Relaxed structures: Pm-3m LaCd(111) on P6/mmm La10Si8O3(10-10)

4 cells of LaCd(111) on 2 of La10Si8O3(10-10), with [1-21] along [0001]; the film is strained by −0.9% and −2.5% in the plane and +1.7% along its normal. The learned potential PET-MAD placed the film on the substrate, for up to three pairs of terminations. DFT then relaxed up to 6 Å on each side of the interface, with the rest of the substrate held and the rest of the film rigid, and the same atoms of each slab alone.

The interface (24 Cd, 64 La, 12 O and 32 Si atoms), relaxed in r2SCAN+rVV10:
132
Lattice="9.3251 0 0 0 10.943 0 0 0 44.8" pbc="T T F"
La 2.332 5.473 6.86
La 6.994 5.473 6.86
Si 2.328 2.28 6.98
Si 6.991 2.28 6.98
Si 2.331 8.652 6.973
Si 6.993 8.652 6.973
La -0.001 0.001 7.086
La 4.662 0.001 7.086
O 4.656 5.468 7.437
O 9.319 5.468 7.437
La 0.002 3.479 8.908
La 4.665 3.479 8.908
La -0.001 7.466 8.914
La 4.662 7.466 8.914
Si 2.332 1.182 9.035
Si 6.994 1.182 9.035
Si 2.33 9.749 9.029
Si 6.992 9.749 9.029
Si 2.326 5.471 10.111
Si 6.989 5.471 10.111
La 4.662 10.942 10.964
La 9.324 10.942 10.964
O 0 2.736 11.721
La 2.331 2.736 11.721
O 4.663 2.736 11.721
La 6.994 2.736 11.721
O 0 8.207 11.721
La 2.331 8.207 11.721
O 4.663 8.207 11.721
La 6.994 8.207 11.721
La 0 5.471 12.478
La 4.663 5.471 12.478
Si 2.331 0 13.3
Si 6.994 0 13.3
Si 2.331 4.281 14.397
Si 6.994 4.281 14.397
Si 2.331 6.662 14.397
Si 6.994 6.662 14.397
La 0 2.023 14.468
La 4.663 2.023 14.468
La 0 8.92 14.468
La 4.663 8.92 14.468
O 0 0 16.459
La 2.331 0 16.459
O 4.663 0 16.459
La 6.994 0 16.459
Si 2.331 3.091 16.459
Si 6.994 3.091 16.459
La 0 5.471 16.459
La 4.663 5.471 16.459
Si 2.331 7.852 16.459
Si 6.994 7.852 16.459
La 0 2.023 18.45
La 4.663 2.023 18.45
La 0 8.92 18.45
La 4.663 8.92 18.45
Si 2.331 4.281 18.521
Si 6.994 4.281 18.521
Si 2.331 6.662 18.521
Si 6.994 6.662 18.521
Si 2.341 0.011 19.596
Si 6.987 0.034 19.639
La 0.055 5.43 20.42
La 4.61 5.428 20.425
O 4.674 8.388 21.031
O 9.318 8.378 20.97
La 2.334 2.652 21.213
La 7.002 2.835 21.213
O 0.017 2.956 21.169
O 4.653 2.958 21.204
La 7.007 8.007 21.248
La 2.325 8.181 21.253
La 4.72 10.837 21.871
La 9.297 10.856 21.911
Si 2.335 5.48 22.818
Si 7.027 5.474 23.178
Si 7.03 1.151 23.75
Si 7.035 9.709 23.774
La 4.666 3.446 23.937
Si 2.237 1.187 23.975
La 0.039 3.375 23.957
Si 2.242 9.683 24
La 4.672 7.438 24.091
La 0.029 7.537 24.154
Cd 4.653 10.922 25.165
Cd 2.152 5.427 25.56
La 9.207 -0.001 25.839
Cd 6.6 2.145 26.223
Cd 6.623 8.775 26.269
La 7.573 5.43 26.544
La 2.906 2.378 26.865
La 2.911 8.526 26.896
Cd 4.446 5.441 27.371
Cd 9.038 2.589 27.945
Cd 9.048 8.304 27.943
Cd 5.178 10.915 27.953
La 1.434 5.448 28.822
La 5.948 2.938 29.186
La 5.947 7.935 29.195
La 1.84 10.916 29.214
Cd 7.767 10.909 29.435
Cd 7.807 5.438 30.117
Cd 2.88 2.86 30.264
Cd 2.88 8.024 30.271
La 9.178 2.705 31.301
La 4.516 5.441 31.301
La 9.178 8.176 31.301
La 4.516 10.912 31.301
Cd 6.07 2.705 32.447
Cd 1.407 5.441 32.447
Cd 6.07 8.176 32.447
Cd 1.407 10.912 32.447
La 2.945 2.699 33.539
La 7.607 5.435 33.539
La 2.945 8.171 33.539
La 7.607 10.907 33.539
Cd 9.155 2.702 34.748
Cd 4.493 5.438 34.748
Cd 9.155 8.174 34.748
Cd 4.493 10.909 34.748
La 6.033 2.694 35.866
La 1.371 5.43 35.866
La 6.033 8.166 35.866
La 1.371 10.901 35.866
Cd 2.911 2.692 36.938
Cd 7.574 5.428 36.938
Cd 2.911 8.164 36.938
Cd 7.574 10.899 36.938
La 9.117 2.683 38.007
La 4.454 5.419 38.007
La 9.117 8.155 38.007
La 4.454 10.891 38.007

The strained slab of Pm-3m LaCd(111) alone (24 Cd and 24 La atoms), relaxed in r2SCAN+rVV10:
48
Lattice="9.3251 0 0 0 10.943 0 0 0 25.92" pbc="T T F"
Cd 4.836 10.891 6.648
Cd 6.154 2.619 7.236
Cd 6.156 8.222 7.237
Cd 1.678 5.418 7.297
La 3.004 2.429 8.044
La 7.774 5.419 8.004
La 3.004 8.407 8.045
La 7.911 10.892 8.053
Cd 4.538 5.418 8.687
Cd 9.235 2.744 9.204
Cd 9.234 8.095 9.204
Cd 4.78 10.89 9.512
La 6.134 2.837 10.437
La 1.657 5.42 10.408
La 6.134 8.001 10.437
La 1.455 10.891 10.467
Cd 3.038 2.648 11.449
Cd 7.847 5.418 11.406
Cd 3.038 8.19 11.45
Cd 7.599 10.889 11.39
La 9.239 2.683 12.658
La 4.577 5.418 12.658
La 9.239 8.154 12.658
La 4.577 10.89 12.658
Cd 6.131 2.683 13.804
Cd 1.469 5.418 13.804
Cd 6.131 8.154 13.804
Cd 1.469 10.89 13.804
La 3.006 2.677 14.896
La 7.668 5.413 14.896
La 3.006 8.149 14.896
La 7.668 10.884 14.896
Cd 9.216 2.68 16.105
Cd 4.554 5.416 16.105
Cd 9.216 8.151 16.105
Cd 4.554 10.887 16.105
La 6.094 2.672 17.223
La 1.432 5.407 17.223
La 6.094 8.143 17.223
La 1.432 10.879 17.223
Cd 2.972 2.67 18.295
Cd 7.635 5.406 18.295
Cd 2.972 8.141 18.295
Cd 7.635 10.877 18.295
La 9.178 2.661 19.364
La 4.515 5.397 19.364
La 9.178 8.133 19.364
La 4.515 10.868 19.364

The interface (24 Cd, 64 La, 12 O and 32 Si atoms), relaxed in r2SCAN+rVV10:
132
Lattice="9.3251 0 0 0 10.943 0 0 0 44.8" pbc="T T F"
La 2.332 5.473 6.965
La 6.994 5.473 6.965
Si 2.328 2.28 7.084
Si 6.991 2.28 7.084
Si 2.331 8.652 7.078
Si 6.993 8.652 7.078
La -0.001 0.001 7.191
La 4.662 0.001 7.191
O 4.656 5.468 7.542
O 9.319 5.468 7.542
La 0.002 3.479 9.013
La 4.665 3.479 9.013
La -0.001 7.466 9.019
La 4.662 7.466 9.019
Si 2.332 1.182 9.14
Si 6.994 1.182 9.14
Si 2.33 9.749 9.133
Si 6.992 9.749 9.133
Si 2.326 5.471 10.216
Si 6.989 5.471 10.216
La 4.662 10.942 11.069
La 9.324 10.942 11.069
O 0 2.736 11.825
La 2.331 2.736 11.825
O 4.663 2.736 11.825
La 6.994 2.736 11.825
O 0 8.207 11.825
La 2.331 8.207 11.825
O 4.663 8.207 11.825
La 6.994 8.207 11.825
La 0 5.471 12.582
La 4.663 5.471 12.582
Si 2.331 0 13.405
Si 6.994 0 13.405
Si 2.331 4.281 14.502
Si 6.994 4.281 14.502
Si 2.331 6.662 14.502
Si 6.994 6.662 14.502
La 0 2.023 14.573
La 4.663 2.023 14.573
La 0 8.92 14.573
La 4.663 8.92 14.573
O 0 0 16.564
La 2.331 0 16.564
O 4.663 0 16.564
La 6.994 0 16.564
Si 2.331 3.091 16.564
Si 6.994 3.091 16.564
La 0 5.471 16.564
La 4.663 5.471 16.564
Si 2.331 7.852 16.564
Si 6.994 7.852 16.564
La 0 2.023 18.555
La 4.663 2.023 18.555
Si 2.331 4.281 18.626
Si 6.994 4.281 18.626
Si 2.331 6.662 18.626
Si 6.994 6.662 18.626
La 0 8.92 18.555
La 4.663 8.92 18.555
Si 2.336 0.074 19.719
Si 6.997 10.867 19.729
La 0.007 5.483 20.507
La 4.665 5.493 20.508
O 0.02 2.726 21.224
La 7.011 2.685 21.221
La 2.35 8.294 21.205
O 4.677 2.699 21.259
O 0.02 8.131 21.268
O 4.678 8.097 21.25
La 2.345 2.766 21.427
La 7.008 8.195 21.421
La 0.015 0.024 22.049
La 4.678 0.029 22.053
Si 2.375 5.435 22.923
Si 7.039 5.502 22.929
Si 7.003 1.058 23.898
La 4.952 3.501 23.948
La 0.291 7.448 23.923
Si 2.339 9.9 23.886
La 9.101 3.447 23.974
La 4.436 7.498 23.953
Si 2.27 1.406 24.282
Si 6.932 9.548 24.272
La 4.564 0.11 25.817
La 2.519 4.396 25.832
La 7.207 6.584 25.829
La 9.232 10.828 25.815
Cd 6.927 2.165 26.382
Cd 2.263 8.766 26.365
Cd 8.964 3.927 27.269
Cd 4.313 7.021 27.257
La 1.744 1.437 28.007
La 6.415 9.501 28.003
La 5.796 4.337 28.281
La 1.143 6.606 28.28
Cd 7.841 1.391 29.085
Cd 3.179 9.548 29.077
Cd 2.905 4.091 29.471
Cd 7.575 6.846 29.469
La 4.645 1.334 30.347
La 9.309 9.608 30.353
La 9.205 4.064 30.566
La 4.544 6.87 30.559
Cd 1.481 1.366 31.565
Cd 6.144 4.101 31.565
Cd 1.481 6.837 31.565
Cd 6.144 9.573 31.565
La 7.698 1.366 32.711
La 3.035 4.101 32.711
La 7.698 6.837 32.711
La 3.035 9.573 32.711
Cd 4.579 1.365 33.843
Cd 9.242 4.101 33.843
Cd 4.579 6.836 33.843
Cd 9.242 9.572 33.843
La 1.457 1.357 34.91
La 6.119 4.093 34.91
La 1.457 6.829 34.91
La 6.119 9.565 34.91
Cd 7.668 1.353 36.299
Cd 3.005 4.089 36.299
Cd 7.668 6.825 36.299
Cd 3.005 9.561 36.299
La 4.543 1.351 37.217
La 9.205 4.087 37.217
La 4.543 6.823 37.217
La 9.205 9.558 37.217
Cd 1.411 1.351 38.086
Cd 6.073 4.087 38.086
Cd 1.411 6.822 38.086
Cd 6.073 9.558 38.086

The strained slab of Pm-3m LaCd(111) alone (24 Cd and 24 La atoms), relaxed in r2SCAN+rVV10:
48
Lattice="9.3251 0 0 0 10.943 0 0 0 25.6" pbc="T T F"
La 8.15 1.308 6.814
La 3.553 4.09 6.818
La 8.166 6.919 6.832
La 3.516 9.609 6.776
Cd 0.379 4.103 7.491
Cd 5.031 6.867 7.717
Cd 5.05 1.365 7.833
Cd 0.453 9.589 7.823
La 1.855 1.471 8.932
La 6.631 4.141 8.913
La 1.881 6.748 8.915
La 6.568 9.556 8.956
Cd 3.367 9.587 10.028
Cd 8.046 1.368 10.107
Cd 3.522 4.101 10.106
Cd 8.113 6.857 10.125
La 0.341 4.096 11.111
La 4.97 6.878 11.148
La 4.945 1.339 11.209
La 0.302 9.597 11.202
Cd 1.837 1.372 12.319
Cd 6.5 4.108 12.319
Cd 1.837 6.844 12.319
Cd 6.5 9.579 12.319
La 8.054 1.372 13.465
La 3.391 4.108 13.465
La 8.054 6.844 13.465
La 3.391 9.579 13.465
Cd 4.935 1.372 14.597
Cd 0.273 4.107 14.597
Cd 4.935 6.843 14.597
Cd 0.273 9.579 14.597
La 1.813 1.364 15.664
La 6.475 4.1 15.664
La 1.813 6.836 15.664
La 6.475 9.571 15.664
Cd 8.024 1.36 17.053
Cd 3.361 4.096 17.053
Cd 8.024 6.832 17.053
Cd 3.361 9.567 17.053
La 4.899 1.358 17.971
La 0.236 4.093 17.971
La 4.899 6.829 17.971
La 0.236 9.565 17.971
Cd 1.767 1.358 18.84
Cd 6.429 4.093 18.84
Cd 1.767 6.829 18.84
Cd 6.429 9.565 18.84

The interface (24 Cd, 64 La, 12 O and 32 Si atoms), relaxed in r2SCAN+rVV10:
132
Lattice="9.3251 0 0 0 10.943 0 0 0 44.8" pbc="T T F"
Si 2.324 1.174 6.997
Si 6.986 1.174 6.997
La 4.66 3.403 7.048
La 9.322 3.403 7.048
La 0.006 7.531 7.035
La 4.669 7.531 7.035
Si 2.327 9.74 6.979
Si 6.989 9.74 6.979
Si 2.32 5.46 7.889
Si 6.982 5.46 7.889
La 4.659 10.933 8.671
La 9.321 10.933 8.671
O 4.659 2.969 9.389
O 9.321 2.969 9.389
O 0 7.975 9.376
O 4.662 7.975 9.376
La 2.324 2.675 9.671
La 6.987 2.675 9.671
La 2.329 8.261 9.667
La 6.992 8.261 9.667
La 4.661 5.471 10.348
La 9.323 5.471 10.348
Si 2.323 10.94 11.222
Si 6.986 10.94 11.222
Si 2.331 4.281 12.314
Si 6.994 4.281 12.314
Si 2.331 6.662 12.314
Si 6.994 6.662 12.314
La 0 2.023 12.386
La 4.663 2.023 12.386
La 0 8.92 12.386
La 4.663 8.92 12.386
O 0 0 14.376
La 2.331 0 14.376
O 4.663 0 14.376
La 6.994 0 14.376
Si 2.331 3.091 14.376
Si 6.994 3.091 14.376
La 0 5.471 14.376
La 4.663 5.471 14.376
Si 2.331 7.852 14.376
Si 6.994 7.852 14.376
La 0 2.023 16.367
La 4.663 2.023 16.367
Si 2.331 4.281 16.438
Si 6.994 4.281 16.438
Si 2.331 6.662 16.438
Si 6.994 6.662 16.438
La 0 8.92 16.367
La 4.663 8.92 16.367
Si 2.331 0 17.535
Si 6.994 0 17.535
La 0 5.471 18.358
La 4.663 5.471 18.358
O 0 2.736 19.115
La 2.331 2.736 19.115
O 4.663 2.736 19.115
La 6.994 2.736 19.115
O 0 8.207 19.115
La 2.331 8.207 19.115
O 4.663 8.207 19.115
La 6.994 8.207 19.115
La 9.322 0.005 19.873
La 4.66 10.937 19.873
Si 2.336 5.473 20.683
Si 6.998 5.47 20.684
Si 2.313 1.194 21.808
Si 6.993 1.194 21.815
La 4.665 3.468 21.85
Si 2.33 9.746 21.815
Si 6.976 9.747 21.809
La 0.012 3.506 21.905
La 4.674 7.435 21.904
La 0.002 7.472 21.85
O 4.684 5.269 23.472
O 0.021 5.67 23.472
La 4.625 0.084 23.666
La 9.288 10.854 23.666
Si 2.34 2.325 23.938
Si 7.002 8.615 23.939
Si 7.004 2.324 23.951
La 2.349 5.489 23.971
La 7.01 5.45 23.971
Si 2.341 8.615 23.95
La 4.598 3.696 25.713
La 9.261 7.24 25.714
La 0.074 2.206 25.947
La 4.734 8.729 25.947
Cd 6.294 1.028 26.45
Cd 1.629 9.907 26.454
Cd 1.704 4.504 27.205
Cd 6.365 6.43 27.205
La 3.361 1.347 27.871
La 8.018 9.584 27.87
La 7.779 3.809 28.142
La 3.12 7.125 28.142
Cd 4.669 4.306 29.089
Cd 0.007 6.626 29.089
Cd 0.283 1.282 29.248
Cd 4.943 9.651 29.251
La 6.408 1.46 30.07
La 1.743 9.473 30.068
La 1.717 4.064 30.385
La 6.379 6.868 30.386
Cd 3.265 1.362 31.406
Cd 7.928 4.098 31.406
Cd 3.265 6.834 31.406
Cd 7.928 9.57 31.406
La 0.157 1.362 32.552
La 4.819 4.098 32.552
La 0.157 6.834 32.552
La 4.819 9.57 32.552
Cd 6.364 1.362 33.684
Cd 1.701 4.097 33.684
Cd 6.364 6.833 33.684
Cd 1.701 9.569 33.684
La 3.241 1.354 34.751
La 7.904 4.09 34.751
La 3.241 6.826 34.751
La 7.904 9.562 34.751
Cd 0.127 1.35 36.14
Cd 4.789 4.086 36.14
Cd 0.127 6.822 36.14
Cd 4.789 9.557 36.14
La 6.327 1.348 37.058
La 1.664 4.084 37.058
La 6.327 6.819 37.058
La 1.664 9.555 37.058
Cd 3.195 1.348 37.927
Cd 7.857 4.083 37.927
Cd 3.195 6.819 37.927
Cd 7.857 9.555 37.927
